Relaxed surfaces of RhPdTe2 (P-3m1)

Miller indices refer to the conventional cell with roughly a = 4.1 Å, c = 5.7 Å. A slab's termination, or an adsorbate's site, needn't be the most stable one. Unless it was free, the lattice is the bulk crystal's, which may come from another functional.

A (01-11) slab (3 Pd, 3 Rh and 6 Te atoms), relaxed in RPBE with the first 7 atoms held:
12
Lattice="4.1792 0 0 -2.0896 6.8127 0 0 0 22.3286" pbc="T T F"
Te 0 5.282 5.948
Rh 0 0.161 6.447
Te 2.09 1.838 6.476
Pd 2.09 4.365 7.691
Te 0 0.167 8.986
Rh 2.09 1.923 9.309
Te 0 3.679 9.632
Pd 0 6.22 10.874
Te 2.09 1.985 11.951
Rh 0 3.585 12.319
Pd 0 0.631 12.701
Te 2.09 4.963 13.312

A (01-11) slab (3 Pd, 3 Rh and 6 Te atoms), relaxed in RPBE with the first 6 atoms held:
12
Lattice="4.1792 0 0 -2.0896 6.8127 0 0 0 22.3286" pbc="T T F"
Te 2.09 5.018 6.528
Pd 0 0.681 7.151
Rh 0 3.641 7.519
Te 2.09 2.036 7.878
Pd 0 6.291 8.986
Te 0 3.679 10.197
Rh 2.09 1.876 10.58
Te 0 0.122 10.7
Pd 2.09 4.371 12.084
Rh 0 0.179 13.254
Te 2.09 1.862 13.359
Te 0 5.325 13.795

A (01-11) slab with OH added as an adsorbate (1 H, 1 O, 6 Pd, 6 Rh and 12 Te atoms), relaxed in RPBE with the first 14 atoms held:
26
Lattice="2.0896 6.8127 0 -8.3584 0 0 0 0 22.3286" pbc="T T F"
Te -4.179 5.282 5.948
Te 0 5.282 5.948
Rh -4.179 0.161 6.447
Rh 0 0.161 6.447
Te -6.269 1.838 6.476
Te -2.09 1.838 6.476
Pd -6.269 4.365 7.691
Pd -2.09 4.365 7.691
Te -4.179 0.167 8.986
Te 0 0.167 8.986
Rh -6.269 1.923 9.309
Rh -2.09 1.923 9.309
Te -4.179 3.679 9.632
Te 0 3.679 9.632
Pd -0.011 6.191 10.608
Pd -6.569 0.017 11.341
Pd -3.968 1.421 11.602
Pd -0.682 1.342 11.98
Rh -0.304 4.052 12.318
Rh -4.347 4.162 12.266
Te -6.486 2.412 12.486
Te -6.545 5.686 12.826
Te -2.268 5.801 12.775
Te -2.411 2.663 13.431
O -6.284 1.921 14.464
H -7.169 1.659 14.777

A (01-11) slab with OH added as an adsorbate (1 H, 1 O, 6 Pd, 6 Rh and 12 Te atoms), relaxed in RPBE with the first 14 atoms held:
26
Lattice="2.0896 6.8127 0 -8.3584 0 0 0 0 22.3286" pbc="T T F"
Te -4.179 5.282 5.948
Te 0 5.282 5.948
Rh -4.179 0.161 6.447
Rh 0 0.161 6.447
Te -6.269 1.838 6.476
Te -2.09 1.838 6.476
Pd -6.269 4.365 7.691
Pd -2.09 4.365 7.691
Te -4.179 0.167 8.986
Te 0 0.167 8.986
Rh -6.269 1.923 9.309
Rh -2.09 1.923 9.309
Te -4.179 3.679 9.632
Te 0 3.679 9.632
Pd -0.435 6.12 11.099
Pd -3.659 6.036 11.176
Te -6.184 1.828 11.921
Te -2.101 1.889 11.91
Pd 0.01 0.433 12.323
Rh 0.062 3.428 12.26
Rh -4.149 3.504 12.53
Te -1.969 4.995 13.131
Pd -4.13 0.731 13.297
Te -6.314 4.886 13.286
O -4.03 2.636 14.512
H -4.876 2.801 14.966

A (01-11) slab with OH added as an adsorbate (1 H, 1 O, 6 Pd, 6 Rh and 12 Te atoms), relaxed in RPBE with the first 12 atoms held:
26
Lattice="2.0896 6.8127 0 -8.3584 0 0 0 0 22.3286" pbc="T T F"
Te -6.269 5.018 6.528
Te -2.09 5.018 6.528
Pd -4.179 0.681 7.151
Pd 0 0.681 7.151
Rh -4.179 3.641 7.519
Rh 0 3.641 7.519
Te -6.269 2.036 7.878
Te -2.09 2.036 7.878
Pd -4.179 6.291 8.986
Pd 0 6.291 8.986
Te -4.179 3.679 10.197
Te 0 3.679 10.197
Rh -6.239 1.863 10.564
Rh -2.123 1.851 10.564
Te -4.185 0.098 10.685
Te -0.001 0.15 10.809
Pd -6.25 4.308 12.134
Pd -2.086 4.268 12.077
Rh -4.179 0.054 13.247
Te -6.243 1.744 13.278
Te -2.116 1.73 13.287
Rh -0.008 0.023 13.445
Te -4.112 5.129 13.806
Te -0.053 5.143 13.809
O -8.219 0.407 15.447
H -0.739 0.363 15.863

A (01-11) slab (6 Pd, 6 Rh and 12 Te atoms), relaxed in RPBE with the first 14 atoms held:
24
Lattice="2.0896 6.8127 0 -8.3584 0 0 0 0 22.3286" pbc="T T F"
Te -4.179 5.282 5.948
Te 0 5.282 5.948
Rh -4.179 0.161 6.447
Rh 0 0.161 6.447
Te -6.269 1.838 6.476
Te -2.09 1.838 6.476
Pd -6.269 4.365 7.691
Pd -2.09 4.365 7.691
Te -4.179 0.167 8.986
Te 0 0.167 8.986
Rh -6.269 1.923 9.309
Rh -2.09 1.923 9.309
Te -4.179 3.679 9.632
Te 0 3.679 9.632
Pd -0.05 6.21 10.608
Pd -6.389 0.144 11.505
Pd -3.902 1.501 11.581
Pd -0.532 1.382 11.772
Rh -4.239 4.206 12.222
Rh -0.025 4.037 12.281
Te -2.076 5.795 12.701
Te -6.397 5.738 12.785
Te -6.288 2.409 12.883
Te -2.232 2.655 13.315
